Relaxed structures from a DFT study of interstitial H in amorphous In-Zn oxide (In:Zn = 1:2)

They can include metastable forms and reference structures, such as a clean host or a free molecule. Learned potentials proposed many of the starting structures, and made any amorphous part.

A periodic cell (HIn24O84Zn48, charge -1), relaxed in HSE06:
157
Lattice="12.4829 0 0 0 12.4829 0 0 0 12.4829" pbc="T T T"
Zn 2.613 0.068 0.157
In 4.825 7.904 0.239
O 8.131 3.837 0.63
O 2.215 4.538 0.608
O 11.973 8.509 0.632
Zn 11.457 0.915 0.681
O 11.645 2.948 0.652
In 7.908 9.144 0.717
O 1.845 10.884 0.707
O 8.872 6.893 0.836
O 7.47 11.335 0.805
O 9.473 1.003 0.962
O 2.804 7.745 0.967
O 5.103 2.851 1.142
O 5.64 6.007 1.13
Zn 5.468 11.396 1.076
O 2.319 1.68 1.163
Zn 9.751 2.99 1.294
Zn 4.176 4.577 1.323
O 11.276 5.84 1.369
O 5.651 9.462 1.436
In 0.339 4.515 1.592
Zn 6.837 3.221 2.003
Zn 3.963 1.745 2.279
Zn 12.226 7.729 2.333
O 12.308 0.53 2.446
In 0.737 11.139 2.355
In 8.37 12.269 2.415
O 4.889 0.088 2.639
In 9.538 6.05 2.696
Zn 2.676 7.015 2.741
O 8.285 9.024 2.766
O 0.909 6.263 2.939
Zn 1.347 1.664 2.96
O 9.803 3.941 3.015
O 7.578 1.636 3.077
O 3.668 5.393 3.096
Zn 5.646 6.042 3.138
O 10.076 11.393 3.06
Zn 6.394 9.493 3.272
O 0.637 3.523 3.393
O 12.341 9.59 3.351
O 6.269 4.264 3.541
H 3.058 9.209 3.452
O 10.795 7.439 3.745
In 10.084 9.467 3.723
O 2.012 11.904 3.774
O 3.008 2.285 3.928
Zn 11.053 0.255 3.97
O 5.646 7.785 4.017
O 2.693 8.529 4.033
O 7.093 11.398 3.992
Zn 6.136 0.725 4.054
Zn 8.789 2.683 4.168
Zn 11.371 3.539 4.206
In 3.986 11.266 4.21
In 2.527 4.289 4.412
O 8.417 6.193 4.417
Zn 0.042 6.045 4.621
O 10.526 1.918 4.819
Zn 0.978 9.184 4.891
Zn 7.092 7.298 5.225
Zn 4.345 8.4 5.391
In 5.954 3.759 5.494
O 10.987 4.991 5.515
Zn 1.124 12.144 5.488
O 5.487 1.642 5.622
O 11.599 12.038 5.703
O 0.333 7.623 5.814
Zn 10.871 7.553 5.842
O 10.144 9.442 5.839
Zn 7.311 10.807 5.775
O 8 3.147 5.867
O 1.282 5.047 5.903
O 1.026 1.541 5.965
In 3.11 1.812 6.059
O 3.889 3.836 6.064
In 8.861 5.146 6.176
O 3.747 6.836 6.33
O 7.124 8.977 6.265
O 3.491 12.236 6.254
O 6.669 5.631 6.398
O 1.113 10.397 6.396
In 11.529 1.413 6.696
O 4.515 9.751 6.797
Zn 11.522 10.52 6.852
Zn 5.273 0.122 6.978
Zn 8.033 1.485 6.958
Zn 12.156 4.742 7.077
In 1.822 6.798 7.076
O 7.176 12.172 7.11
O 9.615 6.958 7.17
Zn 8.821 8.736 7.172
Zn 5.213 6.314 7.47
In 2.786 10.44 7.604
O 9.796 1.16 7.765
Zn 3.379 4.191 7.945
O 11.789 3.134 7.99
Zn 5.978 9.457 8.064
O 2.698 2.357 8.191
O 9.025 4.604 8.231
O 12.255 6.303 8.363
O 2.027 8.512 8.413
O 5.29 4.518 8.647
Zn 9.575 2.871 8.724
O 11.334 10.009 8.663
O 5.095 0.893 8.776
O 7.533 2.111 8.795
O 2.529 5.679 8.755
O 12.244 0.499 8.946
O 5.374 7.653 8.886
O 8.094 9.126 8.893
Zn 5.718 2.674 8.951
In 0.849 2.274 9.128
Zn 7.3 4.9 9.168
In 10.099 6.241 9.156
In 7.016 0.021 9.429
O 2.729 11.476 9.384
In 0.135 8.426 9.453
O 5.899 10.756 9.526
Zn 3.396 1.015 9.639
Zn 10.414 0.595 9.676
In 3.391 7.495 9.764
Zn 0.718 5.46 9.923
Zn 7.036 7.88 9.967
In 9.657 9.869 9.978
O 8.197 6.322 10.201
O 8.964 11.896 10.168
O 10.699 7.965 10.264
In 0.754 11.769 10.336
O 9.902 2.401 10.607
Zn 4.316 10.822 10.591
O 0.794 3.649 10.656
Zn 4.743 4.537 10.702
O 1.333 7.113 10.819
O 1.839 1.028 10.891
O 4.019 2.741 10.899
O 6.689 4.227 10.936
O 11.072 5.408 10.862
O 0.575 9.826 10.928
O 3.713 9.062 11.211
Zn 8.023 2.774 11.348
Zn 11.325 3.562 11.301
O 4.093 6.215 11.312
O 6.999 1.109 11.365
O 11.673 12.055 11.809
Zn 2.232 2.83 11.935
O 6.756 7.942 11.876
Zn 5.238 1.641 12.01
Zn 8.528 12.435 12.028
O 9.554 9.74 12.056
O 4.455 12.215 12.073
Zn 2.307 6.25 12.237
In 10.739 7.043 12.197
Zn 1.924 9.155 12.232
In 7.394 5.775 12.269
Zn 11.487 10.178 12.305

A periodic cell (In24O84Zn48), relaxed in r2SCAN:
156
Lattice="12.4829 0 0 0 12.4829 0 0 0 12.4829" pbc="T T T"
Zn 2.604 0.029 0.073
In 4.865 7.853 0.209
Zn 11.464 0.897 0.617
O 11.663 2.935 0.634
O 8.126 3.763 0.581
O 2.302 4.493 0.598
O 11.964 8.546 0.633
In 7.98 9.097 0.64
O 1.87 10.864 0.684
O 8.919 6.86 0.751
O 7.421 11.281 0.78
O 9.472 0.951 0.921
O 2.83 7.742 0.922
O 2.327 1.614 1.13
O 5.702 5.933 1.064
Zn 5.41 11.252 1.053
O 5.084 2.7 1.191
Zn 9.763 2.955 1.245
Zn 4.222 4.513 1.386
O 11.368 5.875 1.378
In 0.406 4.516 1.544
O 5.664 9.37 1.476
Zn 6.849 3.148 1.951
Zn 3.944 1.551 2.298
Zn 12.305 7.718 2.303
In 0.736 11.126 2.317
O 12.292 0.531 2.402
In 8.356 12.213 2.373
In 9.557 6.059 2.661
O 8.42 8.935 2.686
Zn 2.788 7.329 2.807
O 4.71 12.237 2.796
Zn 1.321 1.691 2.915
O 9.784 3.923 2.962
O 1.073 6.362 2.969
O 7.507 1.531 3.074
O 3.731 5.56 3.066
Zn 5.751 6.021 3.067
O 10.045 11.384 3.102
Zn 6.576 9.368 3.219
O 12.373 9.57 3.345
O 0.644 3.557 3.362
O 6.278 4.217 3.465
In 10.179 9.434 3.706
O 3.004 2.333 3.845
O 10.862 7.38 3.753
O 1.958 11.941 3.771
Zn 11.043 0.278 3.935
Zn 6.058 0.59 4.029
O 5.732 7.753 3.962
O 2.927 9.009 3.971
O 6.989 11.233 3.965
Zn 8.762 2.644 4.093
Zn 11.367 3.545 4.152
In 2.565 4.394 4.333
In 3.734 11.033 4.324
O 8.394 6.176 4.363
Zn 0.04 6.067 4.564
O 10.511 1.932 4.782
Zn 1.125 9.17 4.82
Zn 4.283 8.175 5.212
Zn 7.111 7.269 5.254
In 5.955 3.737 5.434
O 5.445 1.621 5.528
O 11.001 4.978 5.48
Zn 1.048 12.17 5.469
O 11.554 12.037 5.681
O 7.998 3.129 5.803
O 0.388 7.662 5.769
O 10.158 9.437 5.839
Zn 7.4 10.808 5.764
O 1.001 1.57 5.896
O 1.275 5.044 5.862
Zn 10.939 7.562 5.865
In 3.091 1.834 5.96
O 3.897 3.854 6.009
In 8.895 5.12 6.121
O 3.507 12.235 6.178
O 3.744 6.754 6.301
O 7.131 8.971 6.253
O 4.479 9.843 6.272
O 1.139 10.416 6.338
O 6.687 5.611 6.374
In 11.518 1.427 6.682
Zn 11.558 10.511 6.824
Zn 5.287 0.18 6.923
Zn 8.077 1.516 6.92
Zn 12.174 4.719 7.032
O 7.2 12.211 7.025
In 1.807 6.772 7.062
O 9.633 6.956 7.13
Zn 8.847 8.738 7.165
Zn 5.225 6.267 7.447
In 2.849 10.42 7.508
O 9.799 1.149 7.763
Zn 5.923 9.448 7.822
Zn 3.392 4.178 7.898
O 11.785 3.156 7.999
O 2.718 2.343 8.127
O 9.049 4.584 8.187
O 12.297 6.32 8.33
O 2.104 8.522 8.359
O 5.286 4.538 8.625
O 5.116 0.924 8.72
Zn 9.603 2.864 8.722
O 2.544 5.653 8.741
O 5.364 7.732 8.748
O 11.445 10.056 8.66
O 7.551 2.118 8.765
O 12.257 0.51 8.866
O 8.131 9.167 8.867
Zn 5.744 2.699 8.959
In 0.875 2.281 9.105
Zn 7.314 4.878 9.095
In 10.11 6.234 9.119
O 5.78 10.763 9.236
O 2.768 11.457 9.287
In 7.03 12.478 9.34
In 0.186 8.409 9.43
Zn 3.418 1.003 9.572
Zn 10.455 0.583 9.693
In 3.42 7.482 9.736
Zn 0.753 5.435 9.902
Zn 7.028 7.919 9.873
In 9.721 9.887 9.938
O 8.171 6.33 10.113
O 8.961 11.894 10.107
O 10.724 7.967 10.236
In 0.771 11.728 10.209
Zn 4.336 10.798 10.505
O 9.927 2.376 10.601
O 0.833 3.636 10.668
Zn 4.756 4.508 10.704
O 1.879 0.989 10.828
O 11.098 5.385 10.824
O 1.363 7.087 10.813
O 4.057 2.706 10.886
O 6.715 4.169 10.864
O 0.634 9.807 10.918
O 3.771 9.059 11.175
O 6.996 1.037 11.316
Zn 8.029 2.702 11.298
Zn 11.35 3.541 11.28
O 4.135 6.204 11.271
O 11.678 12.076 11.696
O 6.781 7.954 11.796
Zn 2.278 2.792 11.921
Zn 5.254 1.574 11.993
O 9.589 9.86 12.029
Zn 8.53 12.351 11.989
O 4.476 12.137 12.057
In 7.434 5.733 12.185
Zn 2.351 6.217 12.239
In 10.819 7.028 12.163
Zn 1.99 9.152 12.213
Zn 11.544 10.21 12.273
